Relaxed structures: amorphous SiO2/HfO2 with an oxide layer of 75% B and 25% Mg

Each slab has the added oxide between SiO2 below and HfO2 above. Learned potentials melted, quenched and relaxed it. DFT then relaxed only its middle, for up to 12 steps.

A slab (B6Hf24Mg2O107Si24), relaxed in r2SCAN:
163
Lattice="10.5 0 0 0 10.5 0 0 0 28" pbc="T T F"
O 8.038 7.598 5.06
O 1.297 8.131 5.146
O 9.515 9.741 5.083
O 1.598 0.231 5.31
O 1.614 5.299 5.263
O 8.597 4.931 5.446
O 6.602 9.758 5.539
O 2.584 2.646 5.56
Si 0.568 9.525 5.643
Si 8.099 9.102 5.69
O 4.185 0.449 6.021
Si 8.619 6.443 6.024
Si 1.216 6.733 5.986
Si 2.69 1.112 6.143
O 0.085 3.268 6.058
Si 1.607 3.85 6.068
O 10.165 6.702 6.426
Si 9.147 3.828 6.521
O 7.977 2.748 6.687
Si 5.559 10.349 6.679
O 2.138 6.81 7.322
O 8.351 9.051 7.302
O 0.426 9.484 7.27
O 6.371 1.012 7.426
O 7.773 6.522 7.397
O 2.039 4.202 7.586
O 2.243 1.185 7.712
O 9.152 0.88 7.887
Si 7.746 1.691 7.883
O 5.19 9.317 7.911
O 9.245 4.48 8.03
Si 9.56 9.828 8.057
Si 2.451 5.575 8.334
Si 8.066 5.465 8.577
O 4.051 5.562 8.58
O 6.657 4.666 8.657
Si 2.577 1.192 9.277
Si 4.955 9.789 9.448
O 4.087 0.654 9.47
O 7.528 2.034 9.464
Si 5.305 5.09 9.511
O 9.567 9.335 9.591
O 1.604 5.769 9.661
O 2.376 2.663 9.935
O 8.632 6.187 9.9
O 1.624 0.184 10.12
O 6.376 10.192 10.089
O 4.275 8.636 10.346
O 4.984 3.813 10.424
O 5.513 6.346 10.531
Si 7.082 1.031 10.672
Si 9.252 9.548 11.16
Si 1.672 5.902 11.258
Si 4.507 7.356 11.316
O 8.34 0.346 11.44
Si 9.097 6.544 11.399
Si 2.239 2.911 11.55
O 0.215 6.534 11.636
Si 1.34 0.253 11.729
O 6.17 1.829 11.711
O 3.023 6.736 11.651
O 8.601 8.124 11.74
Si 5.171 3.103 11.877
O 1.776 4.416 11.896
O 0.093 9.787 11.996
O 1.129 1.837 12.078
O 3.673 2.549 12.196
O 8.272 5.551 12.371
O 2.548 10.136 12.564
O 5.382 7.761 12.658
O 5.665 4.05 13.051
B 3.327 10.095 13.678
Mg 7.897 8.162 13.771
B 5.059 8.449 13.826
Si 8.693 5.273 13.955
O 3.775 8.826 14.018
O 9.615 3.987 14.059
O 9.257 6.734 14.32
O 3.784 0.644 14.352
O 10.125 1.011 14.616
O 2.276 2.49 14.63
O 9.127 9.312 14.578
O 6.116 8.739 14.655
B 3.492 1.918 14.778
Hf 5.373 4.317 15.029
O 7.393 5.111 14.991
O 3.911 5.574 14.974
Hf 0.403 2.808 15.053
B 9.771 10.351 15.18
O 4.541 2.602 15.327
Mg 10.306 7.831 15.564
O 0.971 4.705 16.118
O 1.646 7.712 16.216
B 5.979 9.198 16.162
Hf 2.603 5.945 16.375
O 10.101 9.958 16.5
O 4.708 9.678 16.551
O 6.886 10.309 16.581
O 2.158 0.262 16.809
O 0.109 2.356 16.927
O 6.507 7.958 16.901
O 9.041 7.196 17.026
O 5.862 4.515 17.116
Hf 7.688 5.525 17.109
Hf 2.862 9.024 17.426
O 3.837 7.12 17.489
Hf 8.374 9.168 17.502
O 2.82 4.442 17.813
O 9.226 4.689 17.913
Hf 0.737 0.608 18.111
Hf 0.716 3.983 18.063
Hf 5.538 0.321 18.279
O 9.124 0.587 18.44
O 4.653 2.027 18.568
Hf 5.413 7.507 18.719
Hf 4.453 3.996 18.781
O 7.354 6.321 18.908
O 9.687 8.689 18.91
O 4.392 9.286 18.949
O 1.654 9.457 18.977
O 7.169 1.71 19.12
O 1.341 2.3 19.097
O 0.854 5.826 19.053
Hf 9.577 6.811 19.091
O 6.953 9.343 19.097
B 8.252 0.939 19.358
O 4.957 5.747 19.47
O 3.085 0.503 20.727
O 8.336 0.503 20.732
O 3.083 4.003 20.73
O 8.335 4.003 20.733
O 3.085 7.503 20.726
O 8.337 7.502 20.732
O 0.557 0.503 20.92
O 5.807 0.503 20.924
O 0.555 4.004 20.924
O 5.805 4.001 20.923
O 0.556 7.504 20.923
O 5.809 7.502 20.923
Hf 1.671 2.254 21.211
Hf 6.923 2.253 21.216
Hf 1.671 5.754 21.21
Hf 6.922 5.751 21.214
Hf 1.672 9.253 21.208
Hf 6.923 9.252 21.213
Hf 4.335 0.501 22.313
Hf 9.588 0.501 22.315
Hf 4.334 4 22.314
Hf 9.585 4.002 22.318
Hf 4.336 7.502 22.311
Hf 9.586 7.503 22.316
O 0.233 2.251 22.737
O 3.04 2.255 22.686
O 5.482 2.252 22.741
O 8.292 2.255 22.691
O 0.233 5.753 22.738
O 3.039 5.757 22.685
O 5.48 5.751 22.736
O 8.29 5.754 22.69
O 0.234 9.253 22.736
O 3.041 9.256 22.683
O 5.482 9.251 22.736
O 8.291 9.255 22.689

A slab (B6Hf24Mg2O107Si24), relaxed in r2SCAN:
163
Lattice="10.5 0 0 0 10.5 0 0 0 29" pbc="T T F"
O 6.117 7.909 5.529
O 3.55 8.438 5.467
O 8.722 7.001 5.7
O 0.806 8.001 5.662
O 2.307 5.9 5.909
O 5.354 0.035 6.126
Si 2.321 7.546 6.089
O 6.654 5.325 6.17
Si 4.986 8.916 6.154
Si 7.18 6.887 6.259
O 6.625 2.439 6.531
Si 10.06 7.42 6.566
O 7.717 10.283 6.995
Si 6.469 0.862 7.051
O 0.992 3.598 7.102
Si 6.401 3.985 7.112
Si 1.484 5.181 7.157
O 0.138 6.085 7.327
O 9.618 8.591 7.618
O 4.889 4.062 7.682
O 7.299 7.582 7.745
O 2.421 7.739 7.704
O 4.834 8.659 7.76
Si 8.091 9.01 7.982
O 7.447 4.266 8.311
Si 1.266 2.675 8.437
O 2.571 5.163 8.383
O 0.709 1.144 8.55
O 2.777 10.134 8.547
O 2.889 2.609 8.628
Si 3.432 8.661 8.554
O 6.251 1.048 8.676
Si 3.678 4.028 8.748
Si 1.487 0.008 9.421
O 5.835 6.213 9.522
O 7.896 9.629 9.479
Si 7.088 5.237 9.569
O 0.675 3.391 9.818
O 0.551 9.227 9.771
O 8.488 5.979 9.869
Si 6.865 0.305 9.969
O 3.608 8.33 10.194
O 4.13 4.084 10.277
O 5.655 10.041 10.736
O 6.763 4.204 10.808
O 2.301 0.216 10.864
Mg 5.177 7.087 11.041
O 7.412 1.368 11.064
Si 0.263 8.682 11.3
Si 0.372 3.484 11.429
Si 5.27 4.091 11.405
Si 9.063 6.015 11.367
O 10.07 7.263 11.36
Si 2.914 9.315 11.449
O 9.711 4.589 11.704
O 10.444 2.016 11.981
O 1.712 8.421 12.003
O 9.984 9.89 12.009
O 5.316 2.699 12.22
O 1.615 4.049 12.32
O 4.914 5.465 12.261
Si 5.621 9.698 12.33
O 7.825 6.401 12.362
O 6.348 8.222 12.358
Si 6.679 1.837 12.472
O 4.051 9.403 12.58
Si 10.388 0.669 12.914
B 7.52 7.621 12.903
O 6.221 0.409 13.167
O 7.629 2.669 13.444
O 1.311 0.391 13.623
B 4.415 5.68 13.608
O 8.322 8.259 13.739
O 2.708 2.271 13.849
Si 2.238 3.81 13.812
O 9.251 0.779 14.04
O 3.491 4.772 14.036
O 4.837 6.706 14.287
B 1.93 1.309 14.469
Si 8.463 2.027 14.71
O 9.595 3.107 15.14
O 1.223 4.131 15.064
B 8.437 8.387 15.137
O 9.71 8.451 15.628
O 1.706 1.359 15.767
O 7.442 1.564 15.82
B 0.219 3.489 15.791
O 7.304 8.391 15.845
O 2.552 8.674 16.005
Mg 4.436 7.197 16.089
B 3.446 9.412 16.722
Hf 0.695 8.513 16.876
O 4.74 9.062 16.888
O 0.404 3.389 17.161
O 3.249 6.326 17.444
O 0.528 6.541 17.407
O 0.227 10.433 17.437
O 5.774 6.599 17.522
O 5.756 3.33 17.619
O 3.016 10.419 17.575
O 2.898 3.207 17.722
O 8.267 3.38 17.705
Hf 1.675 1.475 17.793
Hf 7.093 1.685 17.784
O 8.272 6.608 17.756
Hf 1.823 5.001 17.919
Hf 7.069 8.294 17.86
O 7.87 10.225 17.863
Hf 6.921 4.97 18.134
O 5.446 1.213 18.912
O 0.163 8.498 18.905
Hf 4.352 3.121 19.114
Hf 9.713 6.699 19.141
Hf 9.504 10.255 19.098
Hf 9.62 3.274 19.189
Hf 4.335 6.72 19.15
Hf 4.273 10.04 19.216
O 0.256 1.604 19.252
O 0.327 4.914 19.345
O 5.603 8.49 19.298
O 5.492 4.962 19.518
O 2.987 1.419 19.599
O 8.235 1.573 19.577
O 2.975 4.996 19.615
O 3.068 8.389 19.612
O 8.303 8.41 19.611
O 8.262 4.955 19.686
O 4.163 3.209 21.276
O 9.412 3.207 21.274
O 4.164 6.698 21.274
O 9.412 6.703 21.274
O 4.166 10.199 21.27
O 9.419 10.201 21.274
O 1.633 3.202 21.465
O 6.884 3.204 21.468
O 1.634 6.701 21.465
O 6.885 6.701 21.471
O 1.639 10.202 21.473
O 6.889 10.2 21.463
Hf 2.75 1.453 21.755
Hf 8.002 1.454 21.75
Hf 2.753 4.953 21.757
Hf 8.002 4.952 21.757
Hf 2.753 8.45 21.752
Hf 8.005 8.451 21.756
Hf 0.164 3.202 22.859
Hf 5.415 3.202 22.861
Hf 0.167 6.701 22.86
Hf 5.416 6.7 22.862
Hf 0.166 10.201 22.861
Hf 5.418 10.199 22.854
O 4.119 1.454 23.226
O 9.366 1.456 23.227
O 4.12 4.959 23.235
O 9.371 4.959 23.232
O 4.122 8.452 23.225
O 9.373 8.454 23.231
O 6.56 1.449 23.276
O 1.309 1.453 23.284
O 1.314 4.949 23.282
O 6.564 4.948 23.286
O 1.315 8.449 23.282
O 6.565 8.453 23.283

A slab (B6Hf24Mg2O107Si24), relaxed in r2SCAN:
163
Lattice="10.5 0 0 0 10.5 0 0 0 29" pbc="T T F"
O 10.174 3.996 5.466
O 0.719 6.55 5.533
O 10.313 9.225 5.626
O 7.575 3.194 5.767
O 2.319 4.42 5.844
O 6.128 1.006 5.943
O 9.475 1.37 5.857
O 4.923 3.544 6.118
Si 0.816 5 6.098
Si 9.132 2.937 6.174
Si 0.765 8.012 6.237
O 2.261 8.677 6.297
Si 6.217 2.586 6.445
O 4.152 6.164 6.386
Si 10.264 0.127 6.51
O 5.412 8.695 6.52
Si 3.755 4.588 6.617
O 3.888 0.28 6.697
O 1.303 0.606 6.726
Si 5.433 10.312 6.838
Si 2.505 10.096 7.099
Si 4.936 7.294 7.263
O 0.504 5.069 7.696
O 6.242 6.45 7.71
O 9.269 3.171 7.778
O 0.287 7.834 7.781
O 9.679 10.195 7.973
O 6.409 2.52 8.07
O 8.171 8.088 8.131
O 3.454 4.271 8.181
O 6.099 10.469 8.321
Si 9.619 8.668 8.531
Si 9.75 4.507 8.563
O 4.032 7.667 8.567
O 8.523 5.543 8.689
Si 7.463 6.754 8.703
O 2.544 9.824 8.691
Si 6.594 1.3 9.131
Si 3.249 8.689 9.632
O 8.129 1.085 9.714
Si 3.234 4.124 9.755
O 2.125 2.94 10.093
O 10.239 4.183 10.052
O 6.736 6.918 10.117
O 9.679 8.447 10.094
O 5.709 1.578 10.431
O 4.683 3.994 10.493
O 2.596 5.421 10.513
O 2.036 8.049 10.501
O 4.224 9.366 10.774
Si 0.725 3.235 10.916
Si 8.897 1.129 11.172
O 10.349 1.881 11.189
Si 9.239 8.546 11.639
Si 6.67 6.861 11.714
O 9.027 10.144 11.847
Si 6.233 1.571 11.969
O 7.817 1.9 12.111
Si 5.084 4.237 12.06
Si 2.366 5.274 12.131
Si 1.536 8.094 12.056
O 1.186 4.111 12.246
O 6.3 5.335 12.176
O 8.048 7.584 12.153
O 5.525 7.802 12.318
Si 4.922 9.303 12.26
O 5.978 0.042 12.429
O 10.473 7.884 12.388
O 5.478 2.796 12.713
O 1.808 9.553 12.668
O 3.735 4.721 12.817
O 2.141 6.739 12.751
O 4.143 9.398 13.664
O 1.785 1.595 14.433
O 9.946 2.301 14.362
Hf 2.492 10.089 14.439
B 0.731 2.47 14.777
O 7.031 8.316 14.949
B 9.087 1.572 15.148
O 7.811 2.07 15.312
B 5.935 7.818 15.278
O 1.494 8.745 15.46
O 1.06 3.4 15.73
O 9.507 0.426 15.773
O 4.898 7.301 15.796
O 3.722 0.499 15.935
Mg 7.962 9.69 15.929
O 4.307 3.641 16.138
Hf 2.899 2.321 16.157
B 6.925 1.74 16.313
O 6.453 0.451 16.404
O 0.074 7.205 16.604
B 0.845 8.347 16.561
O 6.597 2.639 17.307
O 1.432 1.525 17.485
Mg 10.366 3.652 17.472
O 3.526 9.003 17.72
O 0.897 9.133 17.711
O 8.714 9.392 17.697
Hf 4.859 0.097 17.788
O 3.511 5.526 17.806
O 9.406 5.497 17.807
B 10.373 6.487 17.76
O 9.195 2.122 17.88
Hf 4.62 7.237 17.853
Hf 10.163 0.364 18.017
O 3.935 2.034 18.046
Hf 4.991 3.955 18.007
O 6.123 5.864 18.14
O 5.978 8.717 18.205
O 0.787 6.639 18.791
O 1.242 3.754 18.895
O 6.38 0.534 19.161
Hf 7.652 2.179 19.241
Hf 2.283 2.001 19.299
Hf 7.828 5.438 19.27
Hf 2.257 9.163 19.298
Hf 7.591 9.23 19.289
Hf 2.272 5.405 19.362
O 6.44 3.785 19.49
O 1.038 0.317 19.627
O 3.601 0.169 19.694
O 3.455 7.331 19.726
O 8.887 0.342 19.782
O 3.647 3.823 19.791
O 8.913 3.823 19.847
O 8.403 7.334 19.755
O 2.408 2.064 21.425
O 7.659 2.066 21.429
O 2.399 5.55 21.427
O 7.649 5.55 21.429
O 2.406 9.054 21.426
O 7.658 9.054 21.427
O 4.933 2.059 21.622
O 10.182 2.056 21.619
O 4.925 5.558 21.628
O 10.176 5.552 21.624
O 4.928 9.055 21.623
O 10.183 9.051 21.616
Hf 3.818 0.308 21.911
Hf 9.069 0.303 21.909
Hf 3.812 3.807 21.914
Hf 9.059 3.803 21.915
Hf 3.812 7.305 21.915
Hf 9.064 7.301 21.912
Hf 1.15 2.055 23.007
Hf 6.401 2.058 23.012
Hf 1.145 5.551 23.011
Hf 6.396 5.556 23.015
Hf 1.149 9.051 23.007
Hf 6.399 9.055 23.009
O 0.001 0.301 23.434
O 2.44 0.307 23.376
O 5.252 0.307 23.437
O 7.692 0.308 23.376
O 2.436 3.804 23.385
O 5.245 3.807 23.443
O 7.686 3.807 23.39
O 10.495 3.802 23.441
O 2.437 7.303 23.382
O 5.247 7.31 23.445
O 7.689 7.303 23.38
O 10.497 7.304 23.439

A slab (B6Hf24Mg2O107Si24), relaxed in r2SCAN:
163
Lattice="10.5 0 0 0 10.5 0 0 0 29" pbc="T T F"
O 3.506 0.895 5.382
O 6.03 0.002 5.509
O 0.724 1.404 5.533
O 8.492 1.073 5.61
O 3.828 8.836 5.821
Si 4.524 10.298 6.045
Si 2.151 1.126 6.265
Si 9.848 1.529 6.39
O 7.426 4.479 6.439
O 1.508 7.546 6.383
Si 7.138 0.727 6.455
O 4.62 3.964 6.495
O 1.972 4.996 6.591
O 9.909 5.659 6.673
O 9.697 3.078 6.796
Si 2.565 8.672 6.865
O 6.497 2.115 7.026
O 1.912 10.171 6.987
Si 6.124 3.7 7.097
Si 8.919 4.444 7.144
Si 0.924 6.165 7.057
O 2.488 2.455 7.161
Si 3.104 3.962 7.162
O 7.571 10.186 7.639
O 4.598 0.019 7.683
O 9.974 0.565 7.703
O 3.237 8.404 8.34
Si 8.942 10.105 8.521
O 6.092 4.233 8.641
O 3.309 4.565 8.627
O 0.801 6.593 8.626
O 8.658 4.427 8.763
O 9.435 8.549 8.755
Si 4.135 9.627 8.968
Si 0.08 7.723 9.502
Si 7.32 4.646 9.632
O 5.447 9.239 9.822
O 8.771 0.364 9.921
O 0.98 8.978 9.897
O 3.156 10.272 10.117
Si 3.784 4.552 10.22
O 7.322 6.173 10.241
O 4.889 5.685 10.547
O 4.49 3.139 10.681
O 10.109 6.865 10.77
O 7.066 3.79 10.968
Si 2.087 9.392 10.97
O 6.728 1.383 11.237
O 2.59 5.196 11.203
Si 8.022 0.421 11.338
Si 6.143 6.245 11.359
Si 5.79 9.202 11.41
O 2.658 7.958 11.515
Si 5.887 2.774 11.558
O 7.359 9.479 11.632
O 5.667 7.674 11.883
O 1.309 10.225 12.13
Si 2.567 6.488 12.233
O 9.221 0.586 12.448
Si 10.052 6.972 12.354
O 4.823 10.106 12.352
O 9.878 8.516 12.772
O 6.488 5.629 12.861
O 8.909 6.017 12.881
Si 10.39 10.053 12.927
O 1.026 6.452 12.983
O 5.566 2.864 13.081
O 3.631 6.492 13.426
B 7.786 5.467 13.541
B 4.762 9.915 13.726
O 8.014 4.093 13.997
O 5.356 8.824 14.266
O 4.091 0.292 14.516
Hf 5.346 6.878 14.507
O 0.202 10.274 14.496
O 0.227 3.299 14.578
Mg 5.886 3.37 14.84
O 7.468 6.285 14.796
Si 9.259 3.819 15.035
Mg 0.984 6.305 15.07
B 1.456 3.296 15.216
O 4.706 4.993 15.34
O 2.024 4.553 15.376
B 0.854 9.435 15.354
O 9.564 5.419 15.548
O 0.563 8.135 15.631
O 2.127 2.222 15.656
B 8.494 6.34 15.731
O 8.664 2.776 16.086
O 1.928 9.896 16.092
Hf 3.4 0.86 16.214
O 5.348 2.068 16.237
Si 3.346 5.206 16.207
O 2.656 6.714 16.206
O 5.355 7.375 16.46
O 8.511 7.244 16.68
Hf 1.912 8.195 17.508
B 5.487 1.853 17.574
O 3.543 4.634 17.683
O 7.268 4.455 17.845
O 3.642 9.642 17.779
O 10.338 4.01 17.969
O 0.149 9.472 18.015
Hf 8.619 3.032 18.063
O 4.273 1.551 18.17
Hf 5.224 8.23 18.156
O 7.188 9.122 18.182
O 6.663 1.689 18.281
O 0.497 6.946 18.341
Hf 9.137 8.106 18.326
O 3.32 7.295 18.732
O 9.023 1.308 19.148
O 1.798 1.38 19.211
Hf 0.041 5.272 19.426
O 5.653 6.737 19.375
Hf 7.278 0.108 19.502
Hf 0.24 0.26 19.547
Hf 3.736 5.439 19.481
O 8.747 6.594 19.524
Hf 3.41 0.26 19.567
Hf 7.069 5.347 19.557
O 5.349 9.803 19.933
O 8.797 4.074 20.038
O 1.901 4.659 20.007
O 1.909 9.445 20.029
O 8.929 9.428 20.047
O 5.341 4.251 20.058
O 0.13 0.189 21.671
O 3.625 0.187 21.675
O 7.129 0.188 21.676
O 0.131 5.438 21.667
O 3.616 5.438 21.667
O 7.121 5.437 21.663
O 0.131 2.911 21.869
O 3.628 2.911 21.867
O 7.132 2.912 21.865
O 0.124 8.163 21.862
O 3.624 8.162 21.868
O 7.125 8.162 21.859
Hf 5.378 4.028 22.149
Hf 1.879 4.029 22.155
Hf 8.882 4.026 22.152
Hf 1.874 9.279 22.155
Hf 5.376 9.279 22.159
Hf 8.876 9.279 22.155
Hf 7.123 6.692 23.248
Hf 0.13 1.44 23.259
Hf 3.63 1.442 23.258
Hf 7.131 1.445 23.258
Hf 0.124 6.693 23.252
Hf 3.622 6.69 23.252
O 1.877 0.148 23.63
O 5.379 0.149 23.632
O 8.883 0.149 23.628
O 1.875 5.399 23.629
O 5.371 5.398 23.618
O 8.875 5.401 23.619
O 1.881 2.591 23.686
O 5.382 2.591 23.678
O 8.88 2.592 23.685
O 1.871 7.842 23.682
O 5.376 7.839 23.68
O 8.872 7.841 23.679

A slab (B6Hf24Mg2O107Si24), relaxed in r2SCAN:
163
Lattice="10.5 0 0 0 10.5 0 0 0 28" pbc="T T F"
O 4.682 3.587 5.071
O 5.248 6.187 5.149
O 3.889 1.062 5.155
O 7.399 4.626 5.183
O 4.439 8.883 5.245
O 2.062 2.992 5.508
O 0.279 1.008 5.588
Si 5.783 4.693 5.566
Si 3.622 2.554 5.794
O 9.86 3.636 5.759
O 8.658 9.953 5.844
O 9.553 6.292 5.917
Si 5.192 7.603 5.943
Si 4.602 10.347 5.952
O 6.201 0.14 6.12
Si 0.587 2.57 6.08
Si 8.778 4.847 6.084
O 6.732 8.081 6.22
O 0.325 8.695 6.355
Si 10.162 10.208 6.385
Si 7.301 9.563 6.623
Si 10.303 7.266 7.009
O 5.727 4.439 7.159
O 4.367 7.405 7.314
O 3.867 2.398 7.414
O 4.069 10.345 7.498
O 8.222 4.952 7.63
O 1.017 6.368 7.625
O 0.714 2.523 7.695
O 10.142 0.188 7.939
O 7.586 9.566 8.225
Si 6.739 4.906 8.317
O 9.318 7.638 8.253
Si 4.22 1.172 8.44
Si 10.347 1.604 8.707
O 5.832 1.392 8.823
Si 4.479 6.776 8.787
O 3.235 5.788 8.98
O 5.927 6.09 8.983
O 8.734 1.953 9.074
Si 1.671 6.195 9.081
Si 8.375 8.558 9.174
O 6.853 3.726 9.434
Si 7.128 2.13 9.573
O 3.319 1.169 9.756
O 0.895 4.976 9.777
O 4.554 7.951 9.912
O 7.237 7.844 10.046
O 0.744 1.484 10.082
O 1.622 7.508 10.06
O 9.292 9.284 10.278
Si 2.206 1.716 10.795
Si 5.856 8.2 10.849
O 6.975 1.604 11.115
O 2.382 3.31 11.1
Si 1.251 4.44 11.264
O 5.877 9.725 11.349
Si 1.476 7.529 11.688
Si 9.325 8.915 11.841
O 10.431 4.012 12.022
O 10.314 7.59 11.983
O 1.587 5.892 12.139
O 5.824 7.127 12.08
Si 6.259 0.577 12.165
O 2.46 0.978 12.24
O 8.171 5.715 12.443
O 9.8 10.334 12.478
O 8.007 8.364 12.556
O 2.047 8.656 12.599
O 4.849 1.092 12.788
Si 7.229 6.94 12.853
Hf 10.001 5.626 13.138
B 3.551 0.888 13.205
O 7.377 0.307 13.352
Si 8.956 0.796 13.592
O 8.721 2.421 13.556
Mg 1.387 10.175 13.732
O 4.573 3.809 14.111
O 2.189 3.815 14.153
O 3.12 0.522 14.43
O 6.884 3.748 14.386
B 3.399 4.487 14.353
O 7.064 6.907 14.477
B 7.794 2.735 14.56
O 9.481 7.059 14.578
O 10.101 0.466 14.704
O 0.032 4.671 14.836
B 5.641 3.962 14.94
O 3.382 5.722 14.851
B 1.283 4.237 15.108
B 8.274 7.244 15.111
O 7.78 1.931 15.648
O 5.482 4.429 16.251
O 1.694 4.38 16.433
O 8.062 7.586 16.399
O 4.907 1.897 16.508
O 1.456 9.776 16.47
O 5.026 9.884 16.549
O 1.504 1.792 16.564
O 1.416 6.996 16.619
O 8.415 4.963 16.71
O 4.948 7.049 16.7
O 8.434 10.181 16.724
Hf 10.344 0.558 16.751
Hf 3.243 0.677 16.755
Hf 3.131 6.08 16.837
Hf 6.608 0.707 16.88
Mg 10.217 5.961 16.867
Hf 6.693 6.09 17.021
O 9.963 2.223 17.878
Hf 1.426 3.208 18.077
Hf 4.962 3.277 18.062
Hf 8.477 3.564 18.121
Hf 1.37 8.471 18.059
Hf 4.923 8.581 18.115
Hf 8.447 8.694 18.138
O 6.819 2.257 18.192
O 10.043 7.501 18.199
O 3.223 2.187 18.308
O 3.329 4.724 18.401
O 3.166 7.511 18.37
O 10.311 4.645 18.545
O 6.744 7.488 18.477
O 3.236 10.027 18.474
O 10.281 10.01 18.539
O 6.598 4.768 18.578
O 6.649 10.037 18.579
O 1.464 3.605 20.208
O 4.963 3.604 20.207
O 8.458 3.606 20.21
O 1.474 8.855 20.204
O 4.975 8.854 20.208
O 8.469 8.857 20.204
O 1.466 0.884 20.398
O 4.968 0.883 20.404
O 8.466 0.887 20.401
O 1.468 6.133 20.402
O 4.97 6.134 20.404
O 8.469 6.134 20.403
Hf 3.217 5.02 20.688
Hf 6.717 5.019 20.692
Hf 10.216 5.02 20.69
Hf 3.217 10.27 20.688
Hf 6.718 10.27 20.691
Hf 10.216 10.271 20.683
Hf 1.464 2.356 21.791
Hf 4.964 2.358 21.793
Hf 8.464 2.356 21.794
Hf 1.47 7.608 21.79
Hf 4.972 7.607 21.794
Hf 8.471 7.607 21.791
O 3.212 1.212 22.213
O 6.715 1.209 22.218
O 10.216 1.209 22.214
O 3.213 3.655 22.165
O 6.707 3.652 22.168
O 10.209 3.652 22.164
O 3.219 6.464 22.213
O 6.721 6.46 22.219
O 10.221 6.461 22.218
O 3.222 8.906 22.165
O 6.723 8.903 22.167
O 10.22 8.903 22.157

A slab (B6Hf24Mg2O107Si24), relaxed in r2SCAN:
163
Lattice="10.5 0 0 0 10.5 0 0 0 28" pbc="T T F"
O 6.951 3.549 5.087
O 6.337 0.711 5.157
O 8.089 6.135 5.413
O 4.456 2.57 5.458
O 9.718 8.455 5.47
Si 6.037 2.273 5.598
O 7.079 8.586 5.639
O 1.895 8.942 5.621
O 0.237 0.528 5.764
Si 8.378 7.651 6.005
O 2.039 2.406 6.094
Si 7.242 4.876 6.059
O 3.613 6.975 6.149
Si 0.393 9.435 6.063
O 4.548 9.423 6.128
Si 6.135 9.835 6.078
O 5.799 5.492 6.453
Si 3.227 8.515 6.476
O 9.952 2.892 6.585
Si 0.662 1.818 6.67
Si 3.451 2.865 6.713
O 3.433 4.455 6.995
Si 4.321 5.8 7.019
O 6.229 2.314 7.196
O 8.01 4.345 7.404
O 8.595 7.397 7.592
O 6.647 10.227 7.576
O 0.296 9.447 7.676
Si 8.977 3.139 7.868
O 2.76 8.645 8.05
O 3.767 2.085 8.13
Si 6.831 1.205 8.197
O 0.946 1.65 8.281
O 8.358 1.677 8.299
O 4.397 6.359 8.515
Si 1.286 8.733 8.738
O 0.512 7.299 8.914
Si 9.369 7.35 9.002
O 9.844 3.613 9.115
O 5.985 1.409 9.546
Si 4.361 1.586 9.604
Si 0.385 2.445 9.606
O 8.88 6.064 9.84
O 8.988 8.646 9.974
O 1.627 3.317 10.105
Si 4.417 6.298 10.113
O 1.414 9.574 10.102
O 3.986 0.091 10.255
O 10.129 1.487 10.588
O 3.22 5.345 10.6
O 4.402 7.864 10.555
O 4.019 2.729 10.69
O 5.766 5.581 10.68
Si 2.82 3.823 11.028
Si 4.216 9.302 11.254
Si 9.023 5.777 11.416
Si 9.064 8.701 11.588
Si 1.482 9.851 11.701
O 0.001 5.303 11.822
O 7.908 4.706 11.888
Si 6.338 5.061 12.092
O 8.766 7.234 12.174
O 2.873 9.172 12.181
O 10.496 9.244 12.175
O 8.117 9.929 12.202
Mg 9.849 0.883 12.27
O 5.489 9.499 12.275
O 1.392 0.76 12.475
O 2.407 3.785 12.563
O 5.519 3.813 12.748
O 6.424 1.378 12.85
B 0.773 5.506 12.921
O 1.805 6.394 12.871
Si 6.695 10.286 12.989
O 6.315 6.263 13.166
Mg 2.152 2.204 13.5
O 4.056 6.664 13.529
Si 5.714 2.547 13.72
B 2.737 6.613 13.847
O 9.574 1.845 13.918
B 5.334 6.61 14.043
O 0.25 5.059 14.149
O 4.224 1.91 14.276
O 6.953 10.031 14.575
B 9.108 1.638 15.041
O 6.652 2.971 14.958
O 2.297 6.759 15.129
O 1.528 3.321 15.239
B 0.7 4.404 15.213
O 5.726 6.856 15.307
O 2.794 0.361 15.475
B 3.621 1.436 15.461
O 8.699 1.395 16.223
O 3.669 2.22 16.602
O 0.361 4.856 16.559
Hf 7.131 10.066 16.558
O 8.176 8.26 16.694
O 8.099 5.084 16.75
O 0.376 8.55 16.765
Hf 6.927 3.329 16.89
O 5.595 4.83 16.92
Hf 1.551 6.793 16.89
O 6.156 1.339 17.043
Hf 6.771 6.723 16.954
O 5.701 8.753 16.951
O 0.813 1.442 17.126
Hf 1.74 10.076 17.129
Hf 1.871 3.273 17.349
O 2.723 5.238 17.55
O 2.795 8.182 17.562
O 8.508 10.293 18.21
O 8.515 3.087 18.27
Hf 9.445 5.012 18.317
Hf 9.475 8.419 18.31
O 3.282 10.484 18.323
Hf 9.715 1.424 18.391
Hf 4.637 1.51 18.413
Hf 4.417 4.82 18.488
Hf 4.489 8.722 18.473
O 0.382 6.652 18.698
O 8.322 6.702 18.676
O 5.404 6.757 18.728
O 3.263 3.102 18.811
O 5.82 3.241 18.86
O 0.464 3.345 18.856
O 0.485 10.134 18.876
O 5.708 10.28 19.009
O 4.545 1.486 20.535
O 9.796 1.485 20.528
O 4.546 4.985 20.536
O 9.796 4.986 20.53
O 4.547 8.484 20.535
O 9.797 8.485 20.53
O 1.824 1.48 20.73
O 7.072 1.48 20.731
O 1.824 4.981 20.729
O 7.072 4.981 20.73
O 1.825 8.481 20.727
O 7.074 8.48 20.731
Hf 0.711 3.23 21.013
Hf 5.96 3.231 21.019
Hf 0.711 6.73 21.013
Hf 5.96 6.73 21.019
Hf 0.712 10.23 21.014
Hf 5.961 10.229 21.02
Hf 3.297 1.479 22.12
Hf 8.549 1.48 22.114
Hf 3.296 4.98 22.119
Hf 8.548 4.98 22.115
Hf 3.296 8.479 22.118
Hf 8.549 8.479 22.117
O 2.151 3.231 22.541
O 4.592 3.232 22.493
O 7.403 3.231 22.541
O 9.843 3.232 22.485
O 2.151 6.73 22.54
O 4.592 6.733 22.493
O 7.403 6.729 22.544
O 9.844 6.733 22.487
O 2.152 10.23 22.542
O 4.592 10.232 22.491
O 7.404 10.23 22.542
O 9.843 10.234 22.487
